Relaxed structures from a DFT study of these cases:
- N on O's site with added H near the interface of amorphous HfO2 on amorphous In3GaZn2O8
- N on O's site near the interface of amorphous HfO2 on amorphous In3GaZn2O8

They can include metastable forms and reference structures, such as a clean host or a free molecule. Learned potentials proposed many of the starting structures, and made any amorphous part.

A periodic cell (Ga10HHf40In30NO159Zn20, charge +4, net moment 2 μB), relaxed in r2SCAN:
261
Lattice="11 0 0 0 11 0 0 0 26.6804" pbc="T T T"
O 7.882 0.963 0.017
In 1.714 9.254 0.228
O 4.322 5.761 0.364
O 5.011 0.061 0.555
Ga 0.841 4.104 0.708
O 3.447 8.28 0.771
In 9.627 1.849 0.9
O 10.515 5.409 0.924
Zn 4.975 1.92 1.046
O 0.398 7.791 1.128
O 6.964 5.349 1.436
Zn 6.909 7.442 1.444
O 7.402 9.63 1.474
O 8.859 7.345 1.701
In 9.613 9.397 1.762
In 1.836 0.961 1.943
O 0.56 2.658 1.899
In 4.849 9.51 1.934
O 0.703 10.202 1.904
Zn 7.186 0.493 2.037
O 1.923 5.038 2.036
In 3.639 6.544 2.13
In 8.845 5.257 2.296
O 9.208 0.416 2.423
Zn 5.83 4.148 2.351
Ga 0.713 6.465 2.39
O 3.501 2.191 2.453
O 6.295 2.295 2.546
O 9.085 3.202 2.746
O 5.371 7.628 2.806
O 3.129 10.466 2.984
Zn 2.968 3.846 3.276
O 2.08 7.321 3.355
O 4.565 5.018 3.512
O 5.808 10.761 3.478
Zn 4.304 0.911 3.681
O 10.55 5.802 3.672
In 1.554 9.265 3.692
Zn 7.675 2.418 3.907
In 10.951 3.508 3.852
O 10.278 9.09 3.896
O 0.658 1.274 4.096
O 7.955 5.587 4.283
In 9.929 0.135 4.409
In 5.796 6.54 4.641
In 9.267 7.356 4.595
O 8.013 0.702 4.908
O 1.881 3.678 4.934
O 7.312 8.034 4.887
In 6.715 9.912 5.133
O 3.432 1.364 5.639
O 7.162 3.132 5.686
O 9.956 3.581 5.69
O 3.864 6.866 5.74
O 1.849 9.351 5.778
H 3.692 2.268 5.914
Ga 8.245 4.62 5.855
In 1.263 1.617 6.002
O 4.706 9.635 6.079
In 2.653 5.226 6.189
O 6.36 5.561 6.424
O 10.628 0.182 6.473
O 9.907 7.882 6.516
Ga 3.292 8.431 6.508
Ga 4.54 0.285 6.761
Zn 0.233 9.242 6.847
In 7.732 1.419 6.899
Zn 5.661 3.715 6.89
O 7.29 10.369 7.099
O 5.616 1.621 7.255
O 3.858 4.1 7.424
O 8.851 5.227 7.521
O 1.072 5.486 7.454
In 10.652 3.975 7.72
Ga 9.17 7.004 7.912
O 0.988 2.189 7.961
Zn 6.158 6.415 8.046
O 9.101 2.318 8.149
O 2.842 8.066 8.278
N 3.818 10.806 8.515
In 10.378 0.592 8.6
O 7.581 7.594 8.708
O 0.47 9.744 8.752
O 6.279 3.752 8.905
Zn 1.471 6.677 8.944
In 7.228 9.733 9.027
Zn 5.68 1.809 9.335
O 10.423 7.02 9.281
O 4.801 10.63 9.271
Zn 2.05 2.028 9.544
In 4.269 4.451 9.524
O 7.234 0.835 9.638
In 8.159 3.581 9.697
In 2.331 9.569 9.72
O 10.195 4.265 9.824
O 5.306 6.364 9.762
O 9.155 10.042 9.754
O 3.969 2.407 9.87
O 2.651 5.665 10.224
Ga 10.46 8.78 10.29
O 10.47 1.231 10.552
O 2.239 0.412 10.675
O 1.256 8.01 10.748
Ga 9.868 5.95 10.81
O 6.407 9.083 10.856
In 7.044 7.092 10.963
O 8.071 5.295 11.115
In 3.833 7.141 11.159
In 8.546 0.613 11.269
O 1.67 2.953 11.259
O 9.144 7.704 11.345
O 3.622 9.156 11.44
O 8.454 2.724 11.646
In 10.606 3.044 11.693
Ga 5.2 10.072 11.816
Zn 0.789 0.402 11.965
In 3.612 1.925 11.951
O 4.089 4.097 12.036
In 2.057 4.801 12.145
O 10.821 9.697 12.124
O 5.431 0.868 12.211
O 10.899 5.257 12.195
O 5.483 6.761 12.506
Zn 8.054 4.2 12.893
In 1.303 8.307 12.862
O 7.926 10.603 12.938
O 2.672 6.63 13.102
O 10.749 1.518 13.2
Ga 5.022 5.095 13.247
In 9.144 8.823 13.171
O 2.554 0.938 13.488
O 5.202 9.805 13.706
O 6.405 4.051 13.763
O 1.231 3.91 13.947
O 10.684 7.471 13.897
O 7.744 7.647 14.047
Zn 5.9 7.974 14.073
Hf 6.377 0.421 14.287
O 9.224 4.497 14.391
Hf 10.957 5.552 14.42
Zn 3.345 10.378 14.391
Hf 1.2 2.02 14.728
O 2.269 8.739 14.675
Zn 9.836 0.705 14.821
O 4.336 5.305 14.964
O 5.171 1.909 15.067
O 8.104 0.379 15.374
Hf 3.154 6.991 15.399
O 0.541 10.922 15.369
Zn 8.286 6.716 15.601
O 10.486 2.41 15.722
O 4.91 7.97 15.705
Hf 5.826 3.883 15.765
O 1.486 5.908 15.823
O 2.484 2.39 16.226
O 5.869 10.762 16.184
O 7.481 2.752 16.328
O 9.978 5.92 16.254
O 3.12 10.716 16.307
O 6.957 5.426 16.377
Hf 9.237 3.833 16.461
Hf 1.368 9.713 16.726
Hf 4.345 1.208 16.876
O 7.643 7.943 17.047
Hf 7.793 0.896 17.337
O 4.698 3.392 17.339
O 2.513 7.831 17.282
Hf 5.819 8.937 17.25
O 10.805 8.273 17.372
O 0.128 4.119 17.606
O 9.495 10.678 17.649
Hf 0.643 6.398 17.679
Hf 2.001 3.313 17.928
O 9.224 2.08 18.239
O 8.608 4.632 18.224
O 5.954 1.27 18.324
Hf 9.049 8.8 18.344
Hf 7.065 6.015 18.363
O 5.309 7.386 18.445
O 4.496 9.914 18.539
O 7.236 10.028 18.531
O 1.294 10.661 18.487
O 3.362 1.886 18.679
O 2.186 5.179 18.715
O 0.884 2.125 19.124
Hf 10.477 0.56 19.245
O 5.977 4.818 19.375
Hf 3.609 8.153 19.403
Hf 5.24 2.999 19.456
Hf 10.039 3.679 19.452
O 10.672 5.876 19.508
O 8.337 7.185 19.492
O 1.49 7.717 19.736
O 10.012 9.484 19.998
Hf 2.505 0.669 20.1
Hf 5.908 10.714 20.062
O 6.822 2.42 20.514
O 4.514 1.039 20.739
O 9.816 1.941 20.707
Hf 1.525 5.778 20.651
O 3.619 6.576 20.666
O 2.717 9.704 20.748
O 8.714 4.505 20.756
O 5.085 9.043 20.925
O 0.635 0.182 21.009
O 0.49 3.987 21.032
O 4.285 3.686 21.149
Hf 9.285 6.357 21.152
Hf 0.702 9.071 21.197
O 7.343 10.676 21.401
O 2.298 1.921 21.721
O 0.099 6.98 21.887
Hf 7.476 3.475 21.997
Hf 0.317 2.139 22.075
O 8.012 7.618 22.1
Hf 4.396 5.487 22.218
O 6.407 5.199 22.402
O 2.257 5.628 22.545
Hf 3.899 9.134 22.601
Hf 4.144 2.15 22.657
Hf 8.197 9.527 22.674
O 1.954 8.561 22.832
O 10.209 9.409 22.8
O 4.198 0.027 23.132
O 8.852 5.386 23.11
O 6.183 2.356 23.278
O 8.88 2.609 23.287
O 4.789 7.372 23.3
O 4.033 4.053 23.633
O 0.607 0.667 23.727
O 0.438 3.248 23.806
Hf 7.245 6.585 23.805
Hf 1.347 6.86 23.82
O 7.261 8.64 24.282
O 8.597 10.912 24.293
Hf 9.726 4.189 24.524
O 3.213 1.837 24.57
Hf 7.506 1.708 24.689
Hf 10.507 10.253 24.681
O 10.92 5.906 24.908
O 3.697 9.2 24.894
O 6.121 0.181 24.96
O 5.738 5.798 25.018
O 2.789 6.298 25.076
O 0.565 8.495 25.24
Hf 4.114 0.119 25.264
Hf 1.18 1.902 25.255
O 8.07 3.489 25.534
O 8.376 6.28 25.541
Hf 3.865 4.341 25.595
Hf 4.468 7.385 25.595
Hf 7.285 9.857 26.052
O 10.831 0.581 26.202
O 10.62 3.145 26.188
O 9.289 9.134 26.236
O 2.192 3.506 26.302
Zn 6.804 4.727 26.29
Hf 10.038 7.105 26.335
O 5.31 3.204 26.39
O 2.364 0.323 26.52
O 6 8.314 26.583

A periodic cell (Ga10HHf40In30NO159Zn20, charge +4, net moment 2 μB), relaxed in r2SCAN:
261
Lattice="11 0 0 0 11 0 0 0 26.6804" pbc="T T T"
O 5.225 3.341 0.009
In 1.709 9.261 0.255
O 4.297 5.822 0.373
O 5.038 10.994 0.511
Ga 0.808 4.108 0.721
O 3.45 8.293 0.767
In 9.6 1.858 0.913
O 10.473 5.407 0.922
Zn 4.922 1.801 1.099
O 0.415 7.765 1.124
O 6.975 5.4 1.415
Zn 6.903 7.461 1.462
O 7.371 9.662 1.492
O 8.861 7.372 1.742
In 9.58 9.414 1.784
O 0.514 2.653 1.882
O 0.651 10.197 1.898
In 1.78 0.962 1.961
Zn 5.679 4.116 2.003
O 1.901 5.019 2.046
In 4.834 9.512 1.967
Zn 7.169 0.5 2.125
In 3.614 6.55 2.16
In 8.814 5.25 2.318
O 9.195 0.421 2.423
Ga 0.695 6.442 2.398
O 3.461 2.141 2.466
O 6.326 2.293 2.464
O 9.065 3.206 2.768
O 5.357 7.627 2.807
O 3.076 10.415 2.925
Zn 2.986 3.814 3.299
O 4.589 4.979 3.406
O 2.05 7.311 3.365
O 5.734 10.762 3.516
O 10.521 5.8 3.676
In 1.509 9.251 3.685
Zn 4.164 0.855 3.793
Zn 7.574 2.5 3.897
In 10.913 3.501 3.886
O 10.259 9.118 3.947
O 0.616 1.332 4.107
O 7.937 5.57 4.312
In 9.905 0.189 4.422
In 5.819 6.463 4.591
In 9.237 7.354 4.582
O 7.969 0.729 4.861
O 1.844 3.698 4.928
O 7.287 8.025 4.859
In 6.69 9.902 5.147
O 3.366 1.195 5.539
O 7.099 3.138 5.703
O 9.881 3.601 5.72
O 3.873 6.802 5.666
O 1.846 9.278 5.763
Ga 8.181 4.632 5.919
In 1.417 1.623 5.982
In 2.644 5.192 6.198
O 4.773 9.59 6.204
O 6.351 5.535 6.439
Ga 3.331 8.381 6.415
O 10.677 0.167 6.455
O 9.902 7.78 6.524
Ga 4.428 0.328 6.678
Zn 0.165 9.208 6.726
In 7.702 1.42 6.848
Zn 5.555 3.649 6.865
O 7.475 10.338 7.061
O 5.611 1.558 7.273
O 1.027 5.431 7.437
O 3.854 4.193 7.525
O 8.819 5.171 7.629
In 10.643 3.899 7.715
O 0.998 2.117 7.99
Zn 6.12 6.402 8.048
Ga 9.194 6.95 7.956
O 9.047 2.278 8.171
O 2.829 7.962 8.176
In 10.345 0.579 8.537
N 3.762 10.813 8.469
O 7.591 7.558 8.72
O 0.299 9.624 8.71
O 6.247 3.746 8.941
Zn 1.507 6.556 8.923
In 7.16 9.719 8.961
O 4.723 10.508 9.203
Zn 5.643 1.802 9.289
O 10.493 7.035 9.358
In 2.207 9.518 9.41
Zn 2.073 1.944 9.596
In 4.278 4.443 9.59
O 7.102 0.756 9.718
In 8.148 3.613 9.674
O 9.061 10.082 9.737
O 10.207 4.244 9.843
O 5.241 6.428 9.77
O 3.964 2.359 9.957
O 2.633 5.598 10.243
Ga 10.288 8.798 10.239
O 10.49 1.19 10.514
O 2.241 0.18 10.668
Ga 9.854 5.919 10.833
O 1.715 8.023 10.803
O 6.403 9.054 10.812
In 6.99 7.061 10.945
O 8.05 5.28 11.124
In 3.729 7.261 11.138
In 8.526 0.631 11.234
O 1.699 2.86 11.313
O 9.084 7.676 11.326
H 3.199 10.141 11.418
O 8.481 2.721 11.636
In 10.625 3.001 11.684
O 3.833 9.412 11.701
Zn 0.759 0.339 11.906
Ga 5.561 10.183 11.94
O 10.821 9.572 11.98
In 3.733 1.995 12.058
O 4.113 4.127 12.057
In 2.059 4.774 12.142
O 10.909 5.253 12.202
O 5.575 0.988 12.335
O 5.397 6.848 12.491
Zn 8.05 4.176 12.899
In 1.287 8.276 12.883
O 7.879 10.552 12.874
O 2.648 6.601 13.142
In 9.108 8.788 13.147
O 10.783 1.437 13.183
Ga 5.014 5.175 13.256
O 2.634 0.93 13.481
O 6.394 4.113 13.762
O 5.356 9.874 13.814
O 1.238 3.887 13.941
O 10.657 7.469 13.893
O 7.734 7.572 14.018
Zn 5.913 7.989 14.105
Hf 6.439 0.521 14.374
O 9.245 4.459 14.383
Hf 10.963 5.533 14.419
Zn 3.427 10.363 14.388
Hf 1.245 1.991 14.716
O 2.296 8.752 14.651
Zn 9.898 0.677 14.859
O 4.339 5.324 14.982
O 5.136 1.942 15.094
O 8.175 0.32 15.381
Hf 3.149 6.999 15.399
O 0.604 10.912 15.367
Zn 8.288 6.711 15.613
O 10.525 2.4 15.705
O 4.902 8.001 15.716
Hf 5.815 3.9 15.771
O 1.485 5.906 15.819
O 2.493 2.382 16.235
O 9.978 5.905 16.242
O 7.484 2.714 16.262
O 3.172 10.706 16.307
O 5.934 10.845 16.261
O 6.952 5.43 16.386
Hf 9.248 3.804 16.457
Hf 1.416 9.713 16.75
Hf 4.355 1.224 16.918
O 7.65 7.964 17.036
O 2.508 7.84 17.267
Hf 5.824 8.957 17.263
Hf 7.8 0.88 17.352
O 4.707 3.412 17.359
O 10.816 8.277 17.372
O 0.134 4.12 17.601
Hf 0.645 6.4 17.678
O 9.509 10.686 17.66
Hf 2.007 3.322 17.931
O 9.232 2.096 18.215
O 8.607 4.627 18.206
Hf 9.064 8.804 18.348
O 5.977 1.299 18.368
Hf 7.074 6.021 18.37
O 5.326 7.412 18.456
O 4.507 9.938 18.55
O 7.25 10.036 18.549
O 1.317 10.672 18.495
O 3.371 1.905 18.701
O 2.19 5.19 18.713
O 0.895 2.136 19.125
Hf 10.495 0.571 19.25
O 5.977 4.845 19.387
Hf 3.635 8.172 19.446
Hf 5.248 3.025 19.488
Hf 10.042 3.69 19.451
O 10.68 5.887 19.501
O 8.35 7.192 19.486
O 1.514 7.733 19.747
O 10.025 9.491 20.001
Hf 2.516 0.693 20.131
Hf 5.915 10.737 20.078
O 6.832 2.464 20.538
O 9.822 1.95 20.689
O 8.714 4.523 20.741
Hf 1.533 5.788 20.656
O 3.631 6.583 20.684
O 4.524 1.06 20.76
O 2.726 9.725 20.767
O 5.088 9.055 20.931
O 0.639 0.196 21.016
O 0.486 3.999 21.032
O 4.283 3.706 21.176
Hf 9.293 6.367 21.159
Hf 0.712 9.082 21.209
O 7.352 10.698 21.41
O 2.297 1.941 21.745
O 0.108 6.985 21.884
Hf 7.489 3.515 22.021
Hf 0.306 2.152 22.09
O 8.017 7.629 22.092
Hf 4.391 5.502 22.258
O 6.402 5.225 22.405
O 2.252 5.629 22.552
Hf 3.903 9.143 22.622
Hf 4.151 2.172 22.686
Hf 8.219 9.538 22.668
O 1.964 8.559 22.837
O 10.232 9.41 22.804
O 4.181 0.043 23.137
O 8.838 5.391 23.102
O 6.197 2.376 23.282
O 8.924 2.615 23.261
O 4.816 7.387 23.301
O 0.613 0.683 23.735
O 4.052 4.061 23.674
O 0.453 3.268 23.81
Hf 7.227 6.619 23.802
Hf 1.347 6.866 23.833
O 7.269 8.671 24.268
O 8.623 10.916 24.27
Hf 9.734 4.199 24.52
O 3.239 1.86 24.609
Hf 7.545 1.692 24.661
Hf 10.517 10.26 24.696
O 6.123 0.207 24.934
O 10.911 5.922 24.911
O 3.696 9.2 24.881
O 5.729 5.808 25.025
O 2.798 6.296 25.067
Hf 4.11 0.116 25.265
Hf 1.179 1.914 25.27
O 0.566 8.502 25.252
O 8.035 3.504 25.477
O 8.37 6.302 25.531
Hf 3.846 4.377 25.639
Hf 4.469 7.406 25.626
Hf 7.269 9.889 26.067
O 10.834 0.591 26.206
O 10.586 3.147 26.176
O 9.276 9.147 26.247
O 2.154 3.545 26.289
Zn 6.889 4.822 26.258
Hf 10.036 7.122 26.351
O 2.364 0.327 26.525
O 6.032 8.304 26.564
O 7.897 0.968 26.653

A periodic cell (Ga10HHf40In30NO159Zn20, charge +4, net moment 2 μB), relaxed in r2SCAN:
261
Lattice="11 0 0 0 11 0 0 0 26.6804" pbc="T T T"
O 5.233 3.369 -0.001
In 1.675 9.289 0.277
O 4.302 5.839 0.364
O 5.021 0.02 0.507
Ga 0.786 4.155 0.684
O 3.422 8.317 0.743
In 9.586 1.892 0.885
O 10.417 5.473 0.862
Zn 4.915 1.831 1.093
O 0.272 7.826 1.141
O 6.992 5.48 1.38
O 7.395 9.679 1.467
Zn 6.893 7.541 1.569
O 0.504 2.704 1.85
In 9.606 9.407 1.781
O 0.658 10.224 1.919
In 1.767 1.006 1.972
Zn 5.682 4.178 1.959
O 1.871 5.082 1.996
In 4.789 9.551 1.967
Zn 7.164 0.513 2.124
In 3.597 6.586 2.137
In 8.797 5.265 2.33
O 8.761 7.481 2.29
O 9.199 0.429 2.369
O 6.322 2.335 2.431
Ga 0.658 6.491 2.397
O 3.456 2.178 2.465
O 9.049 3.211 2.74
O 5.306 7.681 2.835
O 3.07 10.47 2.942
Zn 2.976 3.863 3.268
O 2.023 7.372 3.317
O 4.575 5.022 3.374
O 5.728 10.784 3.497
O 10.525 5.763 3.653
In 1.538 9.307 3.74
Zn 4.174 0.902 3.81
Zn 7.536 2.539 3.887
In 10.912 3.564 3.856
O 0.649 1.386 4.058
O 10.335 9.216 4.102
O 7.884 5.56 4.307
In 9.889 0.307 4.351
In 9.118 7.409 4.473
In 5.758 6.478 4.627
O 7.929 0.74 4.809
O 1.858 3.752 4.91
O 7.185 8.015 4.996
In 6.65 9.924 5.165
O 3.387 1.232 5.567
O 7.107 3.129 5.703
O 9.887 3.622 5.688
O 3.829 6.856 5.714
O 1.837 9.317 5.835
In 1.433 1.73 5.928
Ga 8.161 4.639 5.904
In 2.656 5.212 6.231
O 4.739 9.631 6.221
O 10.596 0.256 6.379
O 6.301 5.5 6.443
O 9.839 7.744 6.446
Zn 10.931 9.272 6.394
Ga 3.316 8.416 6.543
Ga 4.429 0.362 6.731
In 7.759 1.412 6.823
Zn 5.565 3.607 6.904
O 7.529 10.336 7.048
O 5.668 1.544 7.297
O 1.039 5.495 7.449
O 3.848 4.174 7.537
O 8.792 5.176 7.606
H 1.484 10.186 7.552
In 10.643 3.962 7.676
O 1.011 2.209 7.921
Ga 9.178 6.959 7.92
Zn 6.143 6.392 8.04
O 9.095 2.312 8.128
O 2.895 8.028 8.33
O 0.906 10.066 8.328
In 10.419 0.64 8.498
N 3.876 10.803 8.55
O 7.593 7.558 8.722
O 6.275 3.685 8.949
Zn 1.494 6.665 8.918
In 7.359 9.701 8.971
O 4.888 10.585 9.249
Zn 5.757 1.739 9.342
O 10.429 7.004 9.31
Zn 2.098 2.008 9.497
O 9.421 9.92 9.522
In 4.297 4.413 9.595
O 7.319 0.727 9.671
In 8.18 3.596 9.651
O 10.232 4.235 9.814
O 5.334 6.334 9.783
In 2.424 9.562 9.758
O 4.015 2.344 9.874
O 2.646 5.691 10.25
O 10.496 1.168 10.507
Ga 10.393 8.675 10.45
O 2.253 0.4 10.697
O 1.205 8.137 10.733
Ga 9.88 5.887 10.805
O 6.523 9.085 10.844
In 7.057 7.067 10.946
O 8.088 5.27 11.107
O 1.707 2.946 11.223
In 3.876 7.119 11.168
In 8.609 0.608 11.285
O 9.134 7.655 11.428
O 3.704 9.134 11.443
O 8.498 2.712 11.616
In 10.648 3.01 11.634
Ga 5.298 10.057 11.793
In 3.627 1.879 11.929
Zn 0.797 0.37 11.955
O 4.116 4.09 12.008
In 2.076 4.787 12.143
O 5.468 0.857 12.211
O 10.919 5.239 12.196
O 10.769 9.697 12.2
O 5.517 6.743 12.515
Zn 8.086 4.155 12.883
In 1.301 8.311 12.889
O 7.947 10.595 12.93
O 2.67 6.64 13.089
O 10.774 1.51 13.173
Ga 5.06 5.067 13.233
In 9.133 8.812 13.261
O 2.588 0.922 13.491
O 5.245 9.793 13.694
O 6.434 4.02 13.758
O 1.267 3.895 13.939
O 10.7 7.45 13.915
O 7.742 7.626 14.094
Zn 5.902 7.955 14.079
Hf 6.395 0.421 14.281
O 9.236 4.482 14.393
Hf 10.974 5.523 14.414
Zn 3.39 10.361 14.38
Hf 1.232 2.003 14.713
O 2.292 8.736 14.675
Zn 9.861 0.702 14.808
O 4.353 5.292 14.939
O 5.183 1.898 15.065
O 8.129 0.367 15.362
Hf 3.169 6.976 15.387
O 0.559 10.907 15.354
Zn 8.304 6.68 15.624
O 10.515 2.4 15.704
O 4.916 7.962 15.709
Hf 5.839 3.871 15.761
O 1.507 5.888 15.814
O 2.504 2.374 16.217
O 5.894 10.754 16.177
O 7.497 2.74 16.316
O 10.001 5.898 16.253
O 3.142 10.703 16.295
O 6.95 5.419 16.385
Hf 9.261 3.809 16.46
Hf 1.39 9.704 16.717
Hf 4.363 1.192 16.872
O 7.662 7.932 17.05
Hf 5.841 8.93 17.246
Hf 7.814 0.885 17.326
O 4.709 3.388 17.335
O 2.524 7.819 17.266
O 10.821 8.264 17.36
O 0.152 4.106 17.599
O 9.517 10.671 17.639
Hf 0.663 6.392 17.666
Hf 2.026 3.305 17.914
O 9.253 2.077 18.211
O 8.623 4.623 18.215
O 5.977 1.266 18.313
Hf 9.069 8.792 18.338
Hf 7.08 6.006 18.367
O 5.33 7.383 18.444
O 4.52 9.915 18.525
O 7.26 10.026 18.522
O 1.317 10.653 18.477
O 3.384 1.878 18.67
O 2.211 5.172 18.703
O 0.914 2.118 19.115
Hf 10.505 0.556 19.228
Hf 10.061 3.675 19.442
O 5.99 4.813 19.378
Hf 3.632 8.155 19.399
Hf 5.254 2.992 19.45
O 10.696 5.871 19.494
O 8.361 7.177 19.485
O 1.515 7.716 19.721
O 10.034 9.481 19.991
Hf 2.531 0.671 20.099
Hf 5.935 10.723 20.051
O 6.85 2.421 20.489
Hf 1.549 5.771 20.628
O 4.54 1.047 20.73
O 9.84 1.933 20.681
O 8.741 4.507 20.748
O 3.64 6.579 20.661
O 2.745 9.705 20.733
O 5.116 9.053 20.911
O 0.658 0.179 21
O 0.509 3.983 21.018
Hf 9.311 6.359 21.147
O 4.309 3.685 21.153
Hf 0.727 9.07 21.182
O 7.372 10.693 21.387
O 2.319 1.925 21.716
O 0.132 6.98 21.869
Hf 7.483 3.483 21.973
Hf 0.335 2.132 22.061
O 8.031 7.632 22.074
Hf 4.418 5.487 22.216
O 6.425 5.21 22.378
O 2.28 5.604 22.524
Hf 3.938 9.141 22.591
Hf 4.159 2.163 22.667
Hf 8.229 9.537 22.652
O 1.993 8.561 22.809
O 10.245 9.404 22.795
O 4.19 0.044 23.118
O 8.854 5.411 23.096
O 8.918 2.61 23.236
O 6.203 2.357 23.251
O 4.843 7.372 23.267
O 0.636 0.671 23.726
O 4.079 4.061 23.655
O 0.461 3.245 23.783
Hf 7.23 6.624 23.769
Hf 1.405 6.864 23.777
O 7.261 8.674 24.249
O 8.633 10.915 24.26
Hf 9.739 4.173 24.464
Hf 7.543 1.69 24.647
O 3.245 1.862 24.597
Hf 10.529 10.269 24.676
O 10.955 5.905 24.826
O 3.735 9.196 24.85
O 6.125 0.204 24.928
O 5.753 5.819 25.015
O 2.828 6.299 25.044
O 0.593 8.497 25.232
Hf 4.112 0.113 25.253
Hf 1.191 1.919 25.263
O 8.037 3.516 25.446
O 8.398 6.35 25.513
Hf 3.854 4.391 25.617
Hf 4.497 7.417 25.617
Hf 7.281 9.882 26.057
O 10.826 0.604 26.188
O 10.588 3.175 26.15
Zn 6.925 4.853 26.242
Hf 10.113 7.11 26.207
O 9.281 9.111 26.244
O 2.148 3.574 26.263
O 2.356 0.332 26.51
O 7.895 0.98 26.629
O 6.042 8.307 26.586
